Relaxed surfaces of BeNiF6 (R-3)

Miller indices refer to the conventional cell with roughly a = 4.5 Å, c = 12.3 Å. A slab's termination, or an adsorbate's site, needn't be the most stable one. Unless it was free, the lattice is the bulk crystal's, which may come from another functional.

A (10-14) slab (5 Be, 30 F and 5 Ni atoms), relaxed in r2SCAN+rVV10:
40
Lattice="4.5351 0 0 0 6.616 0 0 0 26.6571" pbc="T T F"
F 3.173 0.044 6.942
F 0.888 0.579 7.521
F 1.931 4.983 8.278
Ni 2.305 0.222 8.405
F 2.716 2.059 8.364
Be 2.162 3.49 8.898
F 0.729 3.046 9.351
F 3.767 6.357 9.412
F 1.439 0.486 10.01
F 3.059 3.897 10.105
Be 0.067 0.038 10.772
F 3.895 1.667 10.927
F 0.645 4.969 10.909
Ni 4.517 3.323 10.962
F 1.44 2.773 11.793
F 3.116 6.118 11.795
F 0.828 0.308 12.413
F 3.717 3.631 12.5
F 2.849 1.496 13.323
Be 2.268 3.109 13.329
F 1.686 4.722 13.334
Ni 2.268 6.417 13.329
F 0.819 2.586 14.157
F 3.707 5.909 14.244
F 1.419 0.099 14.863
F 3.095 3.444 14.864
F 3.89 1.248 15.748
Ni 0.018 2.894 15.695
F 0.64 4.551 15.73
Be 4.468 6.179 15.885
F 1.476 2.32 16.552
F 3.096 5.732 16.647
F 0.768 6.477 17.245
F 3.806 3.171 17.307
Be 2.373 2.727 17.759
F 1.819 4.158 18.293
Ni 2.231 5.996 18.252
F 2.604 1.234 18.379
F 3.647 5.639 19.136
F 1.362 6.174 19.715

A (11-20) slab (5 Be, 30 F and 5 Ni atoms), relaxed in r2SCAN+rVV10:
40
Lattice="4.817 0 0 0.5473 6.5933 0 0 0 25.9441" pbc="T T F"
F 1.258 3.445 6.831
F 3.7 3.571 7.382
F 0.173 1.452 7.86
Ni 0.323 3.274 8.251
F 0.52 5.14 8.501
Be 4.717 0.129 8.768
F 3.24 0.421 9.211
F 1.831 2.896 9.243
F 4.193 2.972 9.804
F 0.855 0.469 9.956
F 2.753 4.95 10.066
Be 2.763 3.284 10.521
Ni 2.934 6.585 10.736
F 2.593 1.647 11.311
F 1.21 3.721 11.527
F 4.454 6.129 11.502
F 3.591 3.699 12.097
F 2.034 6.129 12.185
F 0.153 1.603 12.396
Be 0 0 12.972
Ni 0.274 3.297 12.972
F 5.211 4.991 13.548
F 3.33 0.464 13.759
F 1.774 2.894 13.847
F 0.91 0.464 14.442
F 4.155 2.873 14.417
F 2.771 4.946 14.633
Ni 2.43 0.008 15.208
Be 2.601 3.309 15.423
F 2.611 1.644 15.878
F 4.509 6.125 15.988
F 1.171 3.621 16.14
F 3.534 3.697 16.701
F 2.125 6.172 16.733
Be 0.647 6.464 17.176
F 4.845 1.453 17.443
Ni 5.041 3.319 17.693
F 5.191 5.141 18.084
F 1.664 3.022 18.562
F 4.106 3.148 19.113

A (11-26) slab (7 Be, 42 F and 7 Ni atoms), relaxed in r2SCAN+rVV10 with the first 24 atoms held:
56
Lattice="6.616 0 0 -3.1087 7.2137 0 0 0 25.6874" pbc="T T F"
F 3.795 0.222 10.996
F 2.67 2.429 11.139
F 1.517 5.065 11.152
Ni 0.996 1.855 11.335
Be 4.304 1.855 11.335
F 5.939 1.281 11.53
F 3.982 5.858 11.517
F 4.814 3.487 11.673
F 0.686 3.159 12.505
F -0.439 5.366 12.648
F 1.517 0.789 12.661
Be 1.195 4.792 12.844
Ni 4.503 4.792 12.844
F 3.982 1.581 13.026
F 2.83 4.218 13.039
F 1.705 6.424 13.182
F -2.423 6.096 14.014
F -0.439 1.089 14.157
F -1.592 3.726 14.17
Be 1.195 0.515 14.353
Ni 4.503 0.515 14.353
F 0.874 4.518 14.535
F -0.279 7.155 14.548
F 1.705 2.148 14.691
F 3.901 4.202 6.825
F 4.385 1.847 7.145
F -0.591 3.471 7.949
Ni 4.204 3.194 8.175
F 2.364 2.785 8.269
F 3.618 0.01 8.516
Be 0.934 3.447 8.612
F 1.321 4.934 8.566
F 3.92 4.667 9.273
F 2.715 6.737 9.588
F 4.575 2.187 9.67
Ni 1.004 6.199 9.796
F -0.676 5.613 9.915
F 0.472 2.921 10.008
Be -2.369 6.058 9.978
F 1.29 0.551 10.122
F 4.21 1.819 15.565
Be 4.76 3.526 15.709
F 1.919 6.662 15.68
F 3.067 3.971 15.772
Ni 1.387 3.384 15.891
F 0.925 0.183 16.017
F -0.324 2.846 16.099
F -1.529 4.917 16.414
F 1.07 4.65 17.121
Be 1.457 6.137 17.075
F 1.881 2.361 17.172
F 0.027 6.799 17.418
Ni -1.813 6.39 17.512
F 2.982 6.113 17.739
F 1.114 0.523 18.542
F -1.51 5.382 18.863

A (11-26) slab (11 Be, 66 F and 11 Ni atoms), relaxed in r2SCAN+rVV10 with the first 34 atoms held:
88
Lattice="6.616 0 0 -3.1087 7.2137 0 0 0 31.7234" pbc="T T F"
Be 1.195 4.792 12.844
Ni 4.503 4.792 12.844
F 3.982 1.581 13.026
F 2.83 4.218 13.039
F 1.705 6.424 13.182
F -2.423 6.096 14.014
F -0.439 1.089 14.157
F -1.592 3.726 14.17
Be 1.195 0.515 14.353
Ni 4.503 0.515 14.353
F 0.874 4.518 14.535
F -0.279 7.155 14.548
F 1.705 2.148 14.691
F 4.193 1.82 15.523
F 3.068 4.026 15.666
F 1.916 6.663 15.679
Ni 1.395 3.452 15.862
Be 4.703 3.452 15.862
F 0.874 0.242 16.044
F -0.279 2.878 16.057
F -1.404 5.085 16.2
F 1.085 4.757 17.032
F 1.916 2.386 17.188
F -0.04 6.963 17.175
Ni -1.714 6.389 17.371
Be 1.594 6.389 17.371
F 4.381 3.179 17.553
F 3.228 5.815 17.566
F 5.212 0.808 17.709
F 1.085 0.48 18.541
F -0.04 2.686 18.684
F -1.193 5.323 18.697
Be 1.594 2.112 18.88
Ni 4.902 2.112 18.88
F 3.875 4.281 6.814
F 4.357 1.916 7.099
F -0.616 3.53 7.932
Ni 4.181 3.253 8.143
F 2.345 2.836 8.243
F 3.584 0.041 8.534
Be 0.91 3.482 8.617
F 1.291 4.969 8.586
F 3.9 4.702 9.275
F 4.579 2.207 9.612
F 2.682 6.764 9.602
Ni 0.977 6.233 9.816
F -0.698 5.633 9.947
F 0.455 2.917 9.994
Be -2.391 6.087 10.014
F 1.27 0.544 10.103
F 3.789 0.279 11.012
F 2.65 2.451 11.087
Be 4.283 1.895 11.164
F 1.487 5.087 11.16
Ni 0.993 1.843 11.323
F 5.94 1.293 11.526
F 4.796 3.519 11.637
F 3.944 5.884 11.553
F 0.688 3.134 12.505
F 1.524 0.78 12.628
F -0.445 5.362 12.635
F 3.235 1.542 19.088
F 1.265 6.125 19.095
F 2.101 3.77 19.218
F 4.609 3.385 20.087
F 5.462 1.02 20.17
F 3.466 5.612 20.198
Ni 1.797 5.061 20.401
F 1.302 1.818 20.563
F 0.139 4.453 20.636
Be -1.494 5.009 20.559
F -1 6.626 20.712
F 1.519 6.36 21.62
Be 5.18 0.818 21.709
F 2.335 3.988 21.73
F 3.488 1.271 21.776
Ni 1.813 0.671 21.908
F 0.107 0.14 22.122
F -1.79 4.697 22.111
F 5.506 2.202 22.448
F 1.498 1.936 23.138
Be 1.88 3.423 23.106
F -0.794 6.863 23.189
F 0.444 4.068 23.481
Ni -1.392 3.651 23.58
F 3.406 3.374 23.792
F -1.568 4.989 24.624
F -1.085 2.624 24.909
